Relaxed structures from a DFT study of interstitial H in amorphous In-Ga-Zn oxide (In:Ga:Zn = 3:1:1)

They can include metastable forms and reference structures, such as a clean host or a free molecule. Learned potentials proposed many of the starting structures, and made any amorphous part.

A periodic cell (Ga14HIn42O98Zn14, charge -1), relaxed in r2SCAN:
169
Lattice="12.9744 0 0 0 12.9744 0 0 0 12.9744" pbc="T T T"
Ga 10.691 7.316 0.017
Ga 12.025 4.279 0.05
O 9.011 6.551 0.06
O 3.088 7.827 0.141
O 1.696 0.718 0.282
O 10.144 4.207 0.523
In 1.217 6.879 0.487
O 8.054 1.54 0.608
In 3.441 1.881 0.593
O 5.195 3.161 0.609
O 11.994 2.466 0.733
O 4.752 0.321 0.754
In 10.554 11.769 0.818
O 0.362 5.043 1.088
O 12.381 10.647 1.075
In 9.973 2.186 1.229
In 1.025 12.03 1.249
O 5.926 7.455 1.289
Zn 5.042 5.059 1.403
O 2.456 10.603 1.368
In 6.335 9.614 1.504
O 11.638 7.341 1.588
Zn 9.02 5.276 1.737
In 6.962 2.87 1.79
O 6.99 4.979 1.791
Zn 3.952 7.556 1.865
O 10.301 0.318 2.243
O 9.631 10.47 2.199
O 6.899 11.597 2.169
O 3.509 5.681 2.341
O 1.24 7.697 2.445
O 2.788 2.295 2.495
In 12.612 9.052 2.521
Zn 12.314 5.766 2.646
O 4.419 9.267 2.694
In 5.371 12.808 2.676
O 8.877 3.104 2.814
Zn 6.97 6.846 2.926
O 8.978 6.667 3.058
O 0.441 12.867 3.114
O 5.88 1.772 3.178
Ga 3.01 10.447 3.169
In 2.463 4.132 3.286
O 7.158 8.897 3.289
In 8.656 12.039 3.258
O 3.482 12.313 3.376
In 9.235 8.885 3.637
Zn 11.616 0.491 3.697
O 1.143 10.137 3.774
O 11.178 4.746 3.863
In 2.103 0.914 3.966
O 0.836 5.234 3.982
O 11.344 8.706 4.126
Zn 1.664 6.955 4.184
Zn 5.165 8.699 4.451
O 6.012 6.757 4.638
O 8.698 0.554 4.726
Ga 5.169 2.366 4.73
O 4.143 3.921 4.716
In 9.254 2.575 4.804
O 1.434 2.753 4.841
O 11.342 1.986 4.94
In 9.814 5.963 4.859
O 8.843 10.649 4.87
Ga 0.285 11.371 4.886
O 11.517 11.916 4.908
O 3.354 7.491 5.01
O 3.632 10.272 5.01
In 12.585 3.815 5.117
O 6.126 12.322 5.184
O 3.838 1.251 5.39
O 9.055 7.813 5.538
Zn 4.23 12.115 5.471
In 4.4 5.791 5.628
O 1.476 12.574 5.64
O 8.671 4.414 5.75
Zn 7.105 10.708 5.728
O 6.647 2.541 5.808
In 2.203 9.109 5.947
O 0.816 7.477 6.028
In 11.826 8.307 6.089
O 6.141 9.144 6.177
In 7.251 7.302 6.344
In 7.416 0.597 6.45
O 0.324 10.124 6.374
In 10.122 11.348 6.379
In 2.81 2.853 6.486
O 11.198 6.322 6.457
Ga 7.155 4.046 6.769
O 2.631 5 6.822
O 6.009 5.512 7.029
In 11.413 1.431 7.096
O 9.278 1.849 7.081
O 12.338 3.328 7.124
O 8.209 11.696 7.275
Ga 1.898 12.758 7.406
Zn 1.141 6.215 7.49
O 10.81 9.611 7.466
O 3.667 11.978 7.469
H 3.454 10.997 7.617
O 1.71 1.544 7.687
O 3.161 9.445 7.789
O 11.376 12.419 7.817
O 4.371 3.356 7.89
O 8.185 6.611 8.141
In 5.195 8.733 8.073
O 6.371 0.695 8.324
In 10.246 6.201 8.285
In 12.622 10.541 8.349
O 7.226 3.526 8.544
Ga 3.354 4.862 8.62
O 12.752 5.757 8.814
O 2.653 6.718 8.803
O 1.317 11.723 8.83
Ga 5.568 2.361 8.999
In 9.168 2.574 9.1
In 12.393 3.726 9.197
Ga 2.325 8.52 9.164
O 0.52 8.762 9.242
O 5.83 10.567 9.159
O 11.356 1.832 9.28
In 6.585 5.82 9.301
Zn 10.027 9.293 9.3
In 7.71 11.833 9.299
In 4.795 12.441 9.321
O 1.871 3.877 9.42
O 10.279 4.446 9.413
Zn 2.326 1.963 9.511
O 4.075 1.326 9.62
O 10.72 7.599 9.727
O 8.937 0.434 9.878
O 4.607 5.105 9.988
O 8.415 9.982 10.138
O 11.413 10.76 10.104
In 10.936 12.865 10.163
In 12.665 7.067 10.412
O 1.058 0.892 10.518
O 3.39 8.822 10.619
Ga 1.798 12.205 10.609
O 6.07 2.633 10.837
O 5.895 7.529 10.763
O 3.559 11.788 10.938
In 6.111 9.56 11.003
O 6.461 12.535 10.984
O 7.562 5.389 11.062
O 9.104 2.737 11.194
Ga 1.758 4.227 11.251
In 3.841 6.822 11.267
O 0.003 3.555 11.421
In 9.47 4.806 11.487
O 1.792 6.009 11.522
In 7.63 1.265 11.576
Ga 4.999 3.829 11.738
O 3.135 3.239 11.935
O 11.445 5.868 11.912
In 12.339 10.051 11.888
O 1.205 10.998 11.869
Ga 8.932 9.985 11.977
O 0.146 8.15 12.145
O 11.729 12.797 12.147
In 0.055 1.472 12.235
O 10.491 9.061 12.342
O 9.18 11.737 12.291
Zn 5.04 12.185 12.292
In 2.98 9.861 12.444
O 5.03 5.545 12.482
In 6.953 6.776 12.549
O 7.47 9.101 12.629
O 5.074 10.25 12.722

A periodic cell (Ga14HIn42O98Zn14, charge -1), relaxed in HSE06:
169
Lattice="12.9744 0 0 0 12.9744 0 0 0 12.9744" pbc="T T T"
Ga 11.99 4.286 0.013
Ga 10.67 7.324 0.001
O 8.988 6.567 0.063
O 3.058 7.835 0.176
O 1.653 0.738 0.316
O 10.111 4.209 0.496
In 1.184 6.892 0.462
O 8.054 1.581 0.586
In 3.402 1.9 0.592
O 5.187 3.151 0.624
O 4.692 0.33 0.715
O 11.956 2.474 0.677
In 10.559 11.777 0.839
O 0.308 5.074 1.043
O 12.382 10.658 1.063
In 9.965 2.196 1.238
O 5.936 7.457 1.285
In 1.025 12.036 1.275
Zn 5.059 5.049 1.406
O 2.47 10.633 1.363
In 6.328 9.615 1.516
O 11.596 7.372 1.573
Zn 9.007 5.294 1.716
In 6.965 2.864 1.803
O 6.993 4.955 1.824
Zn 3.968 7.538 1.868
O 10.302 0.326 2.24
O 9.652 10.488 2.237
O 6.873 11.599 2.204
O 3.539 5.666 2.371
O 1.148 7.645 2.45
O 2.798 2.284 2.507
In 12.576 9.055 2.518
Zn 12.346 5.794 2.641
In 5.335 12.822 2.599
O 4.412 9.26 2.704
O 8.88 3.068 2.831
Zn 6.984 6.856 2.93
O 8.986 6.651 3.07
O 0.457 12.891 3.115
O 5.89 1.742 3.172
Ga 2.997 10.44 3.171
In 2.512 4.112 3.315
O 7.183 8.896 3.265
In 8.639 12.019 3.281
O 3.505 12.3 3.394
Zn 11.617 0.476 3.702
In 9.238 8.881 3.652
O 1.113 10.158 3.718
O 11.227 4.784 3.89
In 2.117 0.906 3.981
O 0.881 5.19 3.975
O 11.339 8.706 4.138
Zn 1.656 6.937 4.186
Zn 5.126 8.689 4.475
O 5.984 6.771 4.623
O 8.7 0.531 4.735
Ga 5.192 2.335 4.731
O 4.181 3.9 4.718
In 9.248 2.547 4.814
O 11.339 1.986 4.938
O 1.462 2.734 4.862
In 9.817 5.944 4.864
O 8.85 10.638 4.892
Ga 0.302 11.354 4.892
O 11.54 11.908 4.92
O 3.342 7.464 5.035
O 3.587 10.249 5.012
In 12.609 3.784 5.097
O 6.142 12.29 5.282
O 3.85 1.245 5.391
O 9.03 7.784 5.519
Zn 4.246 12.088 5.467
In 4.408 5.769 5.622
O 1.485 12.563 5.638
O 6.669 2.516 5.8
O 8.682 4.391 5.751
Zn 7.129 10.685 5.791
O 0.806 7.465 6.024
In 2.217 9.068 5.994
In 11.832 8.301 6.09
O 6.131 9.121 6.198
In 7.231 7.286 6.308
O 0.354 10.106 6.368
In 10.14 11.357 6.377
In 7.428 0.577 6.466
In 2.842 2.842 6.499
O 11.161 6.353 6.483
Ga 7.16 4.024 6.774
O 2.659 4.98 6.816
O 6.021 5.493 6.992
In 11.415 1.44 7.094
O 9.297 1.829 7.077
O 12.358 3.317 7.11
O 8.253 11.692 7.307
O 10.835 9.628 7.448
Ga 1.909 12.751 7.399
Zn 1.15 6.196 7.487
O 3.663 11.953 7.474
H 3.455 10.979 7.628
O 1.759 1.532 7.691
O 3.176 9.424 7.816
O 11.394 12.433 7.808
O 4.385 3.355 7.908
O 8.144 6.646 8.117
In 5.206 8.714 8.105
O 6.395 0.665 8.339
In 10.172 6.206 8.271
In 12.635 10.536 8.336
O 7.242 3.447 8.515
Ga 3.367 4.867 8.624
O 12.778 5.743 8.836
O 2.643 6.715 8.766
O 1.303 11.732 8.82
Ga 5.599 2.364 9.002
In 9.169 2.57 9.082
In 12.368 3.738 9.179
Ga 2.317 8.493 9.178
O 0.514 8.752 9.214
O 5.84 10.567 9.182
O 11.359 1.841 9.27
In 6.517 5.998 9.302
Zn 10.033 9.326 9.289
In 7.717 11.858 9.312
In 4.804 12.438 9.296
O 1.902 3.875 9.422
O 10.266 4.453 9.377
Zn 2.361 1.961 9.515
O 4.115 1.319 9.616
O 10.69 7.607 9.677
O 8.959 0.435 9.897
O 4.611 5.163 9.985
O 11.434 10.766 10.091
In 10.953 12.87 10.136
O 8.428 10.017 10.15
In 12.603 7.088 10.374
O 1.102 0.89 10.539
Ga 1.799 12.189 10.596
O 3.34 8.791 10.652
O 6.073 2.655 10.846
O 5.863 7.59 10.84
O 3.563 11.781 10.898
O 7.583 5.502 10.991
In 6.122 9.607 11.032
O 6.479 12.553 10.994
O 9.068 2.77 11.154
Ga 1.754 4.232 11.238
In 3.838 6.822 11.317
O 0.001 3.561 11.399
In 9.436 4.816 11.458
In 7.629 1.293 11.567
O 1.833 5.998 11.553
Ga 4.995 3.822 11.758
O 3.133 3.248 11.942
O 11.393 5.875 11.879
In 12.341 10.059 11.884
O 1.215 10.977 11.851
Ga 8.938 10.004 11.984
O 0.117 8.138 12.105
O 11.728 12.8 12.112
In 0.045 1.469 12.217
O 10.492 9.066 12.313
O 9.183 11.738 12.342
Zn 5.016 12.204 12.252
O 5.059 5.538 12.483
In 6.956 6.805 12.544
In 2.98 9.858 12.455
O 7.468 9.142 12.642
O 5.062 10.271 12.732

A periodic cell (Ga14In42O98Zn14), relaxed in r2SCAN:
168
Lattice="12.9744 0 0 0 12.9744 0 0 0 12.9744" pbc="T T T"
Ga 12.008 4.223 0.031
O 9.147 6.554 0.135
O 3.006 7.832 0.058
O 1.663 0.721 0.251
In 3.394 1.925 0.52
O 10.146 4.174 0.491
In 1.124 6.887 0.474
O 4.751 0.396 0.621
O 8.015 1.588 0.579
O 5.133 3.292 0.568
O 11.966 2.407 0.728
In 10.465 11.736 0.827
O 0.355 4.997 1.062
O 12.346 10.664 1.097
In 9.935 2.178 1.234
In 0.998 12.043 1.245
Zn 4.983 5.182 1.319
O 2.457 10.638 1.332
O 5.842 7.46 1.359
O 7.027 5.075 1.548
In 6.25 9.613 1.501
O 11.769 7.321 1.581
In 6.919 2.954 1.699
Zn 9.116 5.24 1.794
Zn 3.743 7.609 1.87
O 10.224 0.31 2.24
O 9.528 10.487 2.233
O 6.804 11.598 2.156
O 3.45 5.693 2.287
O 1.371 7.759 2.414
O 2.79 2.279 2.453
In 12.677 9.063 2.526
In 5.308 12.891 2.548
Zn 12.299 5.704 2.618
O 4.376 9.281 2.639
O 8.817 3.191 2.779
Zn 6.955 6.901 2.946
O 5.898 1.818 3.116
O 8.94 6.685 3.057
Ga 3.03 10.493 3.144
O 0.407 12.852 3.126
In 2.439 4.12 3.23
O 7.095 8.943 3.329
In 8.537 12.05 3.292
O 3.486 12.334 3.337
In 9.212 8.927 3.646
Zn 11.552 0.483 3.678
O 11.134 4.731 3.826
O 1.186 10.154 3.799
In 2.103 0.906 3.949
O 0.81 5.233 3.942
O 11.349 8.727 4.085
Zn 1.63 6.95 4.173
Zn 5.133 8.716 4.433
O 4.134 3.961 4.649
O 5.989 6.78 4.633
O 8.653 0.594 4.723
Ga 5.166 2.41 4.667
In 9.181 2.619 4.779
O 1.42 2.758 4.796
In 9.831 5.995 4.841
O 11.279 2.005 4.902
O 8.797 10.664 4.912
Ga 0.271 11.423 4.869
O 11.494 11.947 4.935
O 3.343 7.51 4.956
O 3.731 10.258 4.981
In 12.563 3.794 5.07
O 6.173 12.287 5.249
O 3.845 1.297 5.31
O 9.073 7.855 5.517
Zn 4.279 12.125 5.548
In 4.341 5.804 5.588
O 1.518 12.555 5.612
O 8.594 4.489 5.694
O 6.627 2.592 5.775
Zn 7.094 10.682 5.839
In 2.182 9.175 5.852
O 0.817 7.497 5.997
In 11.829 8.345 6.057
In 7.285 7.245 6.279
O 0.297 10.136 6.342
O 11.207 6.353 6.42
O 6.161 9.052 6.359
In 10.093 11.364 6.401
In 7.387 0.625 6.473
In 2.785 2.821 6.456
Ga 7.098 4.104 6.74
O 2.601 5.002 6.8
O 5.923 5.596 7.035
In 11.381 1.45 7.054
O 9.241 1.903 7.067
O 12.323 3.337 7.077
O 8.196 11.722 7.346
Zn 1.111 6.21 7.443
O 3.776 12.132 7.433
Ga 2.035 12.694 7.378
O 10.798 9.62 7.459
O 1.699 1.498 7.647
O 3.085 9.216 7.717
O 11.347 12.45 7.821
O 4.344 3.358 7.858
O 8.188 6.567 8.047
In 5.061 9.137 8.085
In 10.249 6.234 8.247
O 6.373 0.81 8.347
In 12.616 10.552 8.325
O 7.193 3.644 8.526
Ga 3.307 4.82 8.601
O 12.722 5.773 8.762
O 1.326 11.685 8.79
O 2.613 6.645 8.899
Ga 5.523 2.416 9.022
In 9.151 2.627 9.078
In 12.369 3.741 9.149
Ga 2.245 8.463 9.142
O 11.325 1.873 9.238
In 6.599 5.778 9.246
O 0.463 8.745 9.237
O 5.833 10.683 9.221
In 4.724 12.534 9.24
Zn 10.006 9.313 9.3
O 1.812 3.847 9.398
O 10.267 4.49 9.383
In 7.71 11.899 9.382
Zn 2.264 1.914 9.466
O 5.733 7.8 9.602
O 10.663 7.601 9.737
O 4.052 1.419 9.752
O 8.959 0.492 9.926
O 4.575 5.096 9.97
O 11.374 10.758 10.067
In 10.965 12.888 10.075
O 8.361 9.971 10.152
In 12.621 7.054 10.387
O 0.98 0.842 10.479
O 3.37 8.82 10.564
Ga 1.772 12.17 10.561
O 6.072 2.791 10.821
In 6.142 9.411 10.916
O 3.537 11.787 10.898
O 6.437 12.669 10.949
O 7.613 5.748 11.029
O 8.992 2.883 11.145
In 3.669 6.795 11.148
Ga 1.663 4.221 11.221
O 12.918 3.504 11.398
In 9.472 4.91 11.461
O 1.652 6.013 11.489
In 7.574 1.373 11.55
Ga 4.932 3.938 11.688
O 1.181 10.97 11.835
O 11.465 5.841 11.887
In 12.283 10.104 11.881
O 3.088 3.359 11.951
Ga 8.863 9.905 11.995
O 11.651 12.73 12.113
In 12.968 1.414 12.208
O 12.949 8.14 12.159
Zn 5.041 12.177 12.204
O 5.055 5.729 12.361
O 10.458 9.093 12.392
In 2.984 9.888 12.399
O 9.003 11.645 12.39
O 7.402 8.888 12.547
O 5.111 10.218 12.616
In 7.067 6.664 12.821
Ga 10.818 7.344 12.969
